Relaxed structures from a DFT study of cyclo[C(CCH3)CHCHCHCH] adsorbed on Si-terminated CoSi2(111)

They can include metastable forms and reference structures, such as a clean host or a free molecule. Learned potentials proposed many of the starting structures, and made any amorphous part.

A slab (C7Co36H7Si72), relaxed in rev-vdW-DF2 with the first 54 atoms held:
122
Lattice="11.3475 0 0 -5.6737 9.8272 0 0 0 27.5" pbc="T T F"
Si 0 2.184 6
Si 3.783 2.184 6
Si 7.565 2.184 6
Si -1.891 5.46 6
Si 1.891 5.46 6
Si 5.674 5.46 6
Si -3.782 8.735 6
Si 0 8.735 6
Si 3.783 8.735 6
Co 1.891 1.092 6.772
Co 5.674 1.092 6.772
Co 9.456 1.092 6.772
Co 0 4.368 6.772
Co 3.783 4.368 6.772
Co 7.565 4.368 6.772
Co -1.891 7.643 6.772
Co 1.891 7.643 6.772
Co 5.674 7.643 6.772
Si 0 0 7.544
Si 3.783 0 7.544
Si 7.565 0 7.544
Si -1.891 3.276 7.544
Si 1.891 3.276 7.544
Si 5.674 3.276 7.544
Si -3.783 6.552 7.544
Si 0 6.552 7.544
Si 3.783 6.552 7.544
Si 1.891 1.092 9.088
Si 5.674 1.092 9.088
Si 9.456 1.092 9.088
Si 0 4.368 9.088
Si 3.783 4.368 9.088
Si 7.565 4.368 9.088
Si -1.891 7.643 9.088
Si 1.891 7.643 9.088
Si 5.674 7.643 9.088
Co 0 0 9.861
Co 3.783 0 9.861
Co 7.565 0 9.861
Co -1.891 3.276 9.861
Co 1.891 3.276 9.861
Co 5.674 3.276 9.861
Co -3.783 6.552 9.861
Co 0 6.552 9.861
Co 3.783 6.552 9.861
Si 0 2.184 10.633
Si 3.783 2.184 10.633
Si 7.565 2.184 10.633
Si -1.891 5.46 10.633
Si 1.891 5.46 10.633
Si 5.674 5.46 10.633
Si -3.782 8.735 10.633
Si 0 8.735 10.633
Si 3.783 8.735 10.633
Si -1.86 3.265 12.179
Si 1.912 3.268 12.182
Si 5.706 3.27 12.189
Si -3.74 6.525 12.19
Si 0.031 6.529 12.199
Si 3.805 6.531 12.194
Si -5.647 9.821 12.191
Si -1.857 9.812 12.186
Si 1.923 9.813 12.19
Co 3.813 2.177 12.937
Co 7.588 2.174 12.94
Co 5.704 5.456 12.929
Co -3.752 8.71 12.921
Co 0.03 8.725 12.939
Co 3.808 8.716 12.936
Co 0.017 2.184 12.972
Co -1.859 5.438 12.959
Co 1.914 5.442 12.958
Si 1.913 1.079 13.635
Si 5.694 1.083 13.701
Si 9.473 1.081 13.685
Si 3.805 4.36 13.693
Si 7.585 4.357 13.701
Si -1.866 7.627 13.701
Si 1.913 7.628 13.715
Si 5.696 7.636 13.705
Si 0.025 4.361 13.762
Si 7.56 2.17 15.244
Si 5.706 5.46 15.239
Si -3.754 8.712 15.231
Si 0.031 8.733 15.248
Si 3.808 8.727 15.249
Si 0.015 2.228 15.309
Si 3.82 2.188 15.262
Si -1.867 5.43 15.28
Si 1.892 5.424 15.294
Co 1.92 1.073 15.882
Co 5.69 1.082 16.013
Co 9.463 1.091 15.967
Co 3.817 4.375 15.98
Co 7.591 4.354 16
Co -1.872 7.632 16.003
Co 1.929 7.632 16.022
Co 5.697 7.646 16.018
Co 0.013 4.406 16.141
Si 0.032 0.025 16.625
Si -1.891 9.821 16.648
Si 1.966 3.229 16.747
Si 5.69 3.283 16.667
Si -3.776 6.548 16.666
Si 3.817 6.548 16.679
Si 0.027 6.611 16.657
Si 1.909 9.822 16.666
Si 9.406 3.22 16.8
C -0.735 3.828 18.086
H -1.902 5.602 18.642
C 0.24 2.885 18.676
C 1.7 3.178 18.699
H 2.006 4.189 19.011
C -1.183 4.892 19.077
C 0.065 1.627 19.217
H 10.451 1.128 19.336
C 2.323 2.023 19.377
H -0.322 5.466 19.463
H 3.389 1.929 19.577
C 1.345 1.116 19.669
H -1.666 4.41 19.946
H 1.494 0.141 20.133

A slab (C7Co36H7Si72), relaxed in rev-vdW-DF2 with the first 54 atoms held:
122
Lattice="11.3475 0 0 -5.6737 9.8272 0 0 0 27.5" pbc="T T F"
Si 0 2.184 6
Si 3.783 2.184 6
Si 7.565 2.184 6
Si -1.891 5.46 6
Si 1.891 5.46 6
Si 5.674 5.46 6
Si -3.782 8.735 6
Si 0 8.735 6
Si 3.783 8.735 6
Co 1.891 1.092 6.772
Co 5.674 1.092 6.772
Co 9.456 1.092 6.772
Co 0 4.368 6.772
Co 3.783 4.368 6.772
Co 7.565 4.368 6.772
Co -1.891 7.643 6.772
Co 1.891 7.643 6.772
Co 5.674 7.643 6.772
Si 0 0 7.544
Si 3.783 0 7.544
Si 7.565 0 7.544
Si -1.891 3.276 7.544
Si 1.891 3.276 7.544
Si 5.674 3.276 7.544
Si -3.783 6.552 7.544
Si 0 6.552 7.544
Si 3.783 6.552 7.544
Si 1.891 1.092 9.088
Si 5.674 1.092 9.088
Si 9.456 1.092 9.088
Si 0 4.368 9.088
Si 3.783 4.368 9.088
Si 7.565 4.368 9.088
Si -1.891 7.643 9.088
Si 1.891 7.643 9.088
Si 5.674 7.643 9.088
Co 0 0 9.861
Co 3.783 0 9.861
Co 7.565 0 9.861
Co -1.891 3.276 9.861
Co 1.891 3.276 9.861
Co 5.674 3.276 9.861
Co -3.783 6.552 9.861
Co 0 6.552 9.861
Co 3.783 6.552 9.861
Si 0 2.184 10.633
Si 3.783 2.184 10.633
Si 7.565 2.184 10.633
Si -1.891 5.46 10.633
Si 1.891 5.46 10.633
Si 5.674 5.46 10.633
Si -3.782 8.735 10.633
Si 0 8.735 10.633
Si 3.783 8.735 10.633
Si -1.859 3.254 12.191
Si 1.912 3.253 12.188
Si 5.721 3.283 12.195
Si -3.761 6.542 12.191
Si 0.028 6.539 12.181
Si 3.813 6.557 12.183
Si -5.654 9.809 12.183
Si -1.879 9.806 12.187
Si 1.929 9.813 12.192
Co 3.825 2.172 12.91
Co -1.864 5.446 12.925
Co 1.916 5.444 12.927
Co 0.017 8.726 12.921
Co 0.015 2.156 12.964
Co 7.605 2.168 12.954
Co 5.699 5.476 12.967
Co -3.779 8.715 12.954
Co 3.817 8.736 12.973
Si 1.923 1.084 13.679
Si 5.703 1.079 13.697
Si 0.017 4.356 13.691
Si 3.805 4.361 13.674
Si 7.587 4.362 13.7
Si -1.874 7.633 13.693
Si 1.911 7.634 13.671
Si 9.476 1.081 13.783
Si 5.687 7.646 13.789
Si 3.833 2.18 15.205
Si 1.888 5.445 15.231
Si -1.867 5.463 15.224
Si 0.005 8.73 15.223
Si 0.015 2.167 15.275
Si 7.615 2.162 15.272
Si 5.673 5.503 15.293
Si -3.764 8.72 15.26
Si 3.809 8.741 15.278
Co 1.907 7.643 15.949
Co 1.965 1.113 15.961
Co 5.7 1.091 16.008
Co 0.006 4.359 15.999
Co 3.801 4.351 15.958
Co 7.562 4.368 15.997
Co -1.873 7.646 15.999
Co 9.47 1.068 16.189
Co 5.666 7.694 16.181
Si -1.903 3.331 16.648
Si 1.918 3.285 16.632
Si -3.709 6.522 16.642
Si 3.817 0.008 16.668
Si 0.165 0.104 16.736
Si 5.671 3.269 16.656
Si 3.703 6.483 16.723
Si 0.014 6.555 16.667
Si 1.842 9.791 16.659
C 10.38 0.398 18.174
C 4.909 7.707 18.239
H 5.98 7.627 18.477
C 4.25 8.941 18.635
C 4.024 6.59 18.715
H -0.425 2.403 18.819
H 4.445 5.625 19.008
C 10.377 1.522 19.187
H 9.352 1.847 19.439
C 3.124 8.603 19.438
C 2.979 7.225 19.474
H 2.436 9.323 19.881
H 2.162 6.688 19.958
H -0.487 1.19 20.122

A slab (C7Co36H7Si72), relaxed in rev-vdW-DF2 with the first 54 atoms held:
122
Lattice="11.3475 0 0 -5.6737 9.8272 0 0 0 27.5" pbc="T T F"
Si 0 2.184 6
Si 3.783 2.184 6
Si 7.565 2.184 6
Si -1.891 5.46 6
Si 1.891 5.46 6
Si 5.674 5.46 6
Si -3.782 8.735 6
Si 0 8.735 6
Si 3.783 8.735 6
Co 1.891 1.092 6.772
Co 5.674 1.092 6.772
Co 9.456 1.092 6.772
Co 0 4.368 6.772
Co 3.783 4.368 6.772
Co 7.565 4.368 6.772
Co -1.891 7.643 6.772
Co 1.891 7.643 6.772
Co 5.674 7.643 6.772
Si 0 0 7.544
Si 3.783 0 7.544
Si 7.565 0 7.544
Si -1.891 3.276 7.544
Si 1.891 3.276 7.544
Si 5.674 3.276 7.544
Si -3.783 6.552 7.544
Si 0 6.552 7.544
Si 3.783 6.552 7.544
Si 1.891 1.092 9.088
Si 5.674 1.092 9.088
Si 9.456 1.092 9.088
Si 0 4.368 9.088
Si 3.783 4.368 9.088
Si 7.565 4.368 9.088
Si -1.891 7.643 9.088
Si 1.891 7.643 9.088
Si 5.674 7.643 9.088
Co 0 0 9.861
Co 3.783 0 9.861
Co 7.565 0 9.861
Co -1.891 3.276 9.861
Co 1.891 3.276 9.861
Co 5.674 3.276 9.861
Co -3.783 6.552 9.861
Co 0 6.552 9.861
Co 3.783 6.552 9.861
Si 0 2.184 10.633
Si 3.783 2.184 10.633
Si 7.565 2.184 10.633
Si -1.891 5.46 10.633
Si 1.891 5.46 10.633
Si 5.674 5.46 10.633
Si -3.782 8.735 10.633
Si 0 8.735 10.633
Si 3.783 8.735 10.633
Si -1.873 3.264 12.189
Si 1.924 3.266 12.18
Si 5.705 3.287 12.184
Si -3.769 6.535 12.189
Si 0.02 6.541 12.183
Si 3.821 6.546 12.179
Si -5.65 9.811 12.188
Si -1.89 9.803 12.189
Si 1.94 9.818 12.199
Co 0.029 2.176 12.92
Co 3.811 2.164 12.927
Co -1.875 5.446 12.926
Co 1.915 5.457 12.925
Co 0.02 8.731 12.908
Co 7.587 2.183 12.957
Co 5.699 5.47 13.002
Co -3.79 8.709 12.967
Co 3.836 8.715 12.987
Si 1.908 1.083 13.697
Si 5.694 1.083 13.691
Si 9.478 1.088 13.701
Si 0.016 4.362 13.681
Si 3.795 4.357 13.66
Si -1.875 7.633 13.688
Si 1.905 7.641 13.668
Si 7.586 4.364 13.756
Si 5.69 7.628 13.824
Si 0.031 2.193 15.211
Si 3.777 2.157 15.225
Si -1.852 5.434 15.223
Si 1.893 5.447 15.224
Si 0.003 8.748 15.208
Si 7.566 2.212 15.28
Si 5.687 5.449 15.311
Si -3.782 8.726 15.278
Si 3.832 8.708 15.311
Co 3.797 4.338 15.925
Co 1.875 7.656 15.947
Co 1.909 1.075 16.011
Co 5.676 1.098 15.996
Co 9.47 1.091 15.998
Co 0.026 4.369 15.995
Co -1.869 7.643 15.984
Co 7.618 4.398 16.142
Co 5.699 7.63 16.323
Si 7.558 0.003 16.622
Si -1.817 3.26 16.645
Si 1.901 3.267 16.644
Si -3.679 6.556 16.622
Si 0.01 0.102 16.66
Si 3.655 6.53 16.702
Si 0.008 6.56 16.654
Si -1.865 9.815 16.675
Si 5.66 3.227 16.78
C 6.701 4.148 18.058
C 6.376 6.773 18.321
C 5.158 7.589 18.384
C 5.958 5.359 18.532
C 4.018 6.671 18.662
H 7.868 2.443 18.774
C 4.619 5.352 18.835
H -4.087 7.181 18.841
H 5.151 8.586 18.828
H 4.03 4.444 18.971
C 7.483 3.411 19.131
H 3.155 7.017 19.236
H 8.343 4.009 19.484
H 6.839 3.217 20.008

A slab (C7Co36H7Si72), relaxed in rev-vdW-DF2 with the first 54 atoms held:
122
Lattice="11.3475 0 0 -5.6737 9.8272 0 0 0 27.5" pbc="T T F"
Si 0 2.184 6
Si 3.783 2.184 6
Si 7.565 2.184 6
Si -1.891 5.46 6
Si 1.891 5.46 6
Si 5.674 5.46 6
Si -3.782 8.735 6
Si 0 8.735 6
Si 3.783 8.735 6
Co 1.891 1.092 6.772
Co 5.674 1.092 6.772
Co 9.456 1.092 6.772
Co 0 4.368 6.772
Co 3.783 4.368 6.772
Co 7.565 4.368 6.772
Co -1.891 7.643 6.772
Co 1.891 7.643 6.772
Co 5.674 7.643 6.772
Si 0 0 7.544
Si 3.783 0 7.544
Si 7.565 0 7.544
Si -1.891 3.276 7.544
Si 1.891 3.276 7.544
Si 5.674 3.276 7.544
Si -3.783 6.552 7.544
Si 0 6.552 7.544
Si 3.783 6.552 7.544
Si 1.891 1.092 9.088
Si 5.674 1.092 9.088
Si 9.456 1.092 9.088
Si 0 4.368 9.088
Si 3.783 4.368 9.088
Si 7.565 4.368 9.088
Si -1.891 7.643 9.088
Si 1.891 7.643 9.088
Si 5.674 7.643 9.088
Co 0 0 9.861
Co 3.783 0 9.861
Co 7.565 0 9.861
Co -1.891 3.276 9.861
Co 1.891 3.276 9.861
Co 5.674 3.276 9.861
Co -3.783 6.552 9.861
Co 0 6.552 9.861
Co 3.783 6.552 9.861
Si 0 2.184 10.633
Si 3.783 2.184 10.633
Si 7.565 2.184 10.633
Si -1.891 5.46 10.633
Si 1.891 5.46 10.633
Si 5.674 5.46 10.633
Si -3.782 8.735 10.633
Si 0 8.735 10.633
Si 3.783 8.735 10.633
Si -1.867 3.257 12.182
Si 1.929 3.286 12.197
Si 5.694 3.257 12.19
Si -3.752 6.543 12.179
Si 3.804 6.54 12.187
Si 0.033 6.556 12.178
Si -1.849 9.816 12.184
Si 1.907 9.81 12.188
Si 5.679 9.8 12.189
Co 0.029 2.165 12.909
Co 7.583 2.169 12.928
Co -1.859 5.442 12.924
Co 5.701 5.452 12.919
Co -3.763 8.73 12.928
Co 3.81 2.171 12.961
Co 1.918 5.484 12.984
Co 0.038 8.727 13.001
Co 3.777 8.708 12.965
Si 1.911 1.083 13.692
Si 9.472 1.082 13.688
Si 0.023 4.352 13.671
Si 3.805 4.363 13.703
Si 7.583 4.359 13.684
Si -1.875 7.63 13.659
Si 5.689 7.635 13.695
Si 5.696 1.09 13.759
Si 1.9 7.641 13.819
Si 0.027 2.158 15.21
Si 7.576 2.212 15.226
Si -1.886 5.447 15.224
Si 5.712 5.46 15.211
Si -3.796 8.725 15.226
Si 3.821 2.151 15.284
Si 1.903 5.494 15.309
Si 0.01 8.734 15.309
Si 3.787 8.722 15.276
Co 0.015 4.329 15.95
Co -1.897 7.654 15.923
Co 1.911 1.073 15.997
Co 9.478 1.097 15.984
Co 3.799 4.364 15.999
Co 7.591 4.373 15.998
Co 5.681 7.65 16.007
Co 5.737 1.11 16.143
Co 1.902 7.656 16.314
Si 7.631 0.075 16.62
Si 1.898 3.259 16.625
Si 5.705 3.34 16.649
Si -3.776 6.555 16.645
Si 0.011 0.017 16.674
Si -1.87 3.268 16.656
Si -0.073 6.439 16.7
Si 3.882 6.499 16.652
Si -1.928 9.825 16.784
C 5.064 0.443 18.06
C 1.506 8.678 18.311
C 1.604 7.214 18.378
C 0.072 9.022 18.531
C 0.242 6.687 18.662
H 4.169 2.303 18.779
H 2.467 6.711 18.82
C -0.601 7.866 18.837
H 2.301 9.237 18.835
H -1.681 7.808 18.978
C 4.817 1.487 19.134
H 0.112 5.766 19.235
H 5.765 1.934 19.486
H 4.33 1.024 20.011

A slab (C7Co36H7Si72), relaxed in rev-vdW-DF2 with the first 54 atoms held:
122
Lattice="11.3475 0 0 -5.6737 9.8272 0 0 0 27.5" pbc="T T F"
Si 0 2.184 6
Si 3.783 2.184 6
Si 7.565 2.184 6
Si -1.891 5.46 6
Si 1.891 5.46 6
Si 5.674 5.46 6
Si -3.782 8.735 6
Si 0 8.735 6
Si 3.783 8.735 6
Co 1.891 1.092 6.772
Co 5.674 1.092 6.772
Co 9.456 1.092 6.772
Co 0 4.368 6.772
Co 3.783 4.368 6.772
Co 7.565 4.368 6.772
Co -1.891 7.643 6.772
Co 1.891 7.643 6.772
Co 5.674 7.643 6.772
Si 0 0 7.544
Si 3.783 0 7.544
Si 7.565 0 7.544
Si -1.891 3.276 7.544
Si 1.891 3.276 7.544
Si 5.674 3.276 7.544
Si -3.783 6.552 7.544
Si 0 6.552 7.544
Si 3.783 6.552 7.544
Si 1.891 1.092 9.088
Si 5.674 1.092 9.088
Si 9.456 1.092 9.088
Si 0 4.368 9.088
Si 3.783 4.368 9.088
Si 7.565 4.368 9.088
Si -1.891 7.643 9.088
Si 1.891 7.643 9.088
Si 5.674 7.643 9.088
Co 0 0 9.861
Co 3.783 0 9.861
Co 7.565 0 9.861
Co -1.891 3.276 9.861
Co 1.891 3.276 9.861
Co 5.674 3.276 9.861
Co -3.783 6.552 9.861
Co 0 6.552 9.861
Co 3.783 6.552 9.861
Si 0 2.184 10.633
Si 3.783 2.184 10.633
Si 7.565 2.184 10.633
Si -1.891 5.46 10.633
Si 1.891 5.46 10.633
Si 5.674 5.46 10.633
Si -3.782 8.735 10.633
Si 0 8.735 10.633
Si 3.783 8.735 10.633
Si -1.852 3.254 12.189
Si 1.916 3.274 12.19
Si 5.707 3.263 12.184
Si -3.75 6.532 12.191
Si 0.032 6.533 12.179
Si 3.806 6.538 12.198
Si -5.654 9.804 12.194
Si -1.856 9.8 12.191
Si 1.918 9.799 12.184
Co 0.036 2.163 12.929
Co 3.803 2.175 12.919
Co 7.599 2.17 12.939
Co -1.864 5.435 12.94
Co 5.704 5.447 12.937
Co -3.761 8.718 12.936
Co 1.913 5.455 12.957
Co 0.03 8.703 12.976
Co 3.8 8.718 12.957
Si 5.694 1.079 13.636
Si 1.916 1.076 13.704
Si 9.48 1.078 13.696
Si 0.022 4.352 13.703
Si 3.8 4.358 13.698
Si 7.585 4.354 13.703
Si -1.874 7.624 13.686
Si 5.689 7.633 13.715
Si 1.915 7.631 13.765
Si 0.035 2.173 15.237
Si 3.795 2.182 15.23
Si -1.889 5.424 15.244
Si 5.703 5.45 15.245
Si 7.605 2.177 15.264
Si 1.894 5.46 15.277
Si -3.759 8.722 15.251
Si 0.062 8.689 15.312
Si 3.77 8.716 15.294
Co 5.689 1.093 15.882
Co 1.922 1.076 16.016
Co 9.495 1.083 15.985
Co 0.017 4.362 16.002
Co 3.796 4.355 15.998
Co 7.579 4.354 16.017
Co -1.872 7.612 15.968
Co 5.699 7.647 16.02
Co 1.944 7.605 16.145
Si 5.679 3.255 16.65
Si -1.842 9.817 16.629
Si 0.026 0.007 16.683
Si -1.866 3.259 16.669
Si 1.902 3.256 16.665
Si -3.769 6.545 16.668
Si 3.858 6.518 16.657
Si 7.57 0.065 16.752
Si -0.058 6.504 16.803
C 1.069 7.251 18.089
H 2.029 5.358 18.648
C 0.732 8.565 18.678
C 1.709 9.688 18.704
H 2.737 9.453 19.023
C 1.772 6.336 19.081
C -0.45 9.037 19.213
H -1.36 8.448 19.33
C 6.685 0.975 19.377
H 2.699 6.799 19.463
H 7.129 1.948 19.579
C 5.411 0.575 19.664
H 1.116 6.16 19.952
H 4.635 1.188 20.124
